Relaxed surfaces of PaSiIr (F-43m)

Miller indices refer to the conventional cell with roughly a = 6.2 Å. A slab's termination, or an adsorbate's site, needn't be the most stable one. Unless it was free, the lattice is the bulk crystal's, which may come from another functional.

A (100) slab (10 Ir, 10 Pa and 10 Si atoms), relaxed in r2SCAN with the first 16 atoms held:
30
Lattice="6.363 0 0 0 6.363 0 0 0 31.4075" pbc="T T F"
Si 0 0 12.522
Pa 3.182 0 12.522
Pa 0 3.182 12.522
Si 3.182 3.182 12.522
Ir 4.772 1.591 14.113
Ir 1.591 4.772 14.113
Pa 0 0 15.704
Si 3.182 0 15.704
Si 0 3.182 15.704
Pa 3.182 3.182 15.704
Ir 1.591 1.591 17.295
Ir 4.772 4.772 17.295
Si 0 0 18.885
Pa 3.182 0 18.885
Pa 0 3.182 18.885
Si 3.182 3.182 18.885
Ir 1.591 4.772 8.42
Pa 6.236 0.127 9.294
Pa 3.309 3.054 9.294
Si 0.046 3.227 9.488
Si 3.135 6.317 9.488
Ir 1.591 1.591 10.89
Ir 4.772 4.772 10.89
Ir 4.772 1.591 20.517
Ir 1.591 4.772 20.517
Si 3.135 0.046 21.919
Si 0.046 3.136 21.919
Pa 3.309 3.309 22.114
Pa 6.236 6.236 22.114
Ir 1.591 1.591 22.988

A (100) slab (5 Ir, 5 Pa and 5 Si atoms), relaxed in r2SCAN with the first 6 atoms held:
15
Lattice="4.4993 0 0 0 4.4993 0 0 0 29.8168" pbc="T T F"
Pa 0 0 12.522
Si 2.25 2.25 12.522
Ir 0 2.25 14.113
Si 0 0 15.704
Pa 2.25 2.25 15.704
Ir 2.25 0 17.295
Ir 0 2.25 8.212
Si 0 0 9.342
Pa 2.25 2.25 9.339
Ir 2.25 0 10.968
Pa 0 0 18.86
Si 2.25 2.25 18.921
Ir 0 2.25 20.549
Si 0 0 21.917
Pa 2.25 2.25 22.061

A (110) slab (7 Ir, 7 Pa and 7 Si atoms), relaxed in r2SCAN with the first 9 atoms held:
21
Lattice="4.4993 0 0 0 6.363 0 0 0 28.998" pbc="T T F"
Pa 0 0 12.249
Ir 2.25 1.591 12.249
Si 0 3.182 12.249
Si 2.25 0 14.499
Pa 2.25 3.182 14.499
Ir 0 4.772 14.499
Pa 0 0 16.749
Ir 2.25 1.591 16.749
Si 0 3.182 16.749
Pa 0 0.61 7.605
Ir 2.25 2.168 8.122
Si 0 3.459 8.085
Ir 0 5.451 9.564
Si 2.25 0.502 9.932
Pa 2.25 3.721 10.248
Pa 2.25 3.721 18.75
Si 2.25 0.502 19.066
Ir 0 5.451 19.434
Ir 2.25 2.168 20.876
Si 0 3.459 20.912
Pa 0 0.61 21.393

A (210) slab (20 Ir, 20 Pa and 20 Si atoms), relaxed in r2SCAN with the first 26 atoms held:
60
Lattice="7.7931 0 0 -2.5977 11.6172 0 0 0 29.7281" pbc="T T F"
Ir 0 1.743 12.018
Ir 2.598 7.551 12.018
Pa 5.195 1.162 12.73
Si 6.494 4.066 12.73
Pa 0 6.97 12.73
Si 1.299 9.875 12.73
Ir 3.897 3.485 13.441
Ir -1.299 9.294 13.441
Si 0 0 14.153
Pa 1.299 2.904 14.153
Si 2.598 5.809 14.153
Pa 3.897 8.713 14.153
Ir 0 5.228 14.864
Ir 2.598 11.036 14.864
Si 3.897 1.743 15.575
Pa 5.195 4.647 15.575
Si -1.299 7.551 15.575
Pa 0 10.455 15.575
Ir 1.299 1.162 16.287
Ir 3.897 6.97 16.287
Pa 6.494 0.581 16.998
Si 0 3.485 16.998
Pa 1.299 6.389 16.998
Si 2.598 9.294 16.998
Ir 5.195 2.904 17.71
Ir 0 8.713 17.71
Ir 6.136 1.959 8.264
Pa 3.761 1.413 8.783
Si 5.323 4.109 8.841
Si 0.129 10.151 8.776
Pa -0.954 7.494 9.087
Ir 5.466 9.925 9.478
Pa 0.397 3.081 9.604
Ir 2.971 4.164 9.561
Pa 2.732 8.916 9.598
Si 6.557 0.265 9.937
Si 1.477 6.137 10.041
Ir -0.88 5.198 10.459
Ir 1.702 11.071 10.628
Si 2.732 2.557 11.404
Pa 4.244 5.464 11.409
Si 5.282 8.421 11.408
Pa -1.053 11.252 11.381
Si 3.987 5.525 18.311
Pa 5.167 8.502 18.31
Si -1.147 11.216 18.341
Pa 2.567 2.658 18.352
Ir 3.197 10.406 19.11
Ir 0.622 4.534 19.259
Si -0.274 6.932 19.687
Si 4.895 1.007 19.809
Pa 5.988 4.091 20.13
Pa 0.924 9.71 20.128
Ir 2.421 0.814 20.198
Ir 5.061 6.708 20.204
Pa 2.321 6.08 20.666
Si 0.853 2.61 20.874
Pa 5.054 11.293 20.93
Si 3.595 8.65 20.998
Ir 6.482 1.831 21.45

A (331) slab (10 Ir, 10 Pa and 10 Si atoms), relaxed in r2SCAN with the first 12 atoms held:
30
Lattice="4.4993 0 0 2.2497 9.806 0 0 0 29.3678" pbc="T T F"
Si 4.499 4.129 12.129
Ir 2.25 2.581 12.494
Pa 4.499 1.032 12.859
Si 2.25 7.742 13.589
Ir 4.499 6.193 13.954
Pa 2.25 4.645 14.319
Si 2.25 1.548 15.049
Ir 0 0 15.414
Pa 4.499 8.258 15.779
Si 4.499 5.161 16.509
Ir 2.25 3.613 16.874
Pa 4.499 2.064 17.239
Si 4.499 1.977 8.058
Ir 2.25 1.045 8.424
Pa 2.25 8.982 8.553
Si 2.25 6.168 9.278
Pa 2.25 3.295 9.802
Ir 4.499 5.133 9.778
Si 2.25 0.251 10.7
Ir 2.25 8.822 11.216
Pa 4.499 7.099 11.375
Si 2.25 8.992 17.972
Pa 2.249 6.005 18.411
Ir 4.5 7.916 18.605
Si 2.251 2.934 19.383
Ir 4.502 1.596 19.963
Pa 4.501 9.733 20.315
Si 4.497 6.388 20.6
Ir 2.255 4.947 20.803
Pa 4.502 3.63 21.572
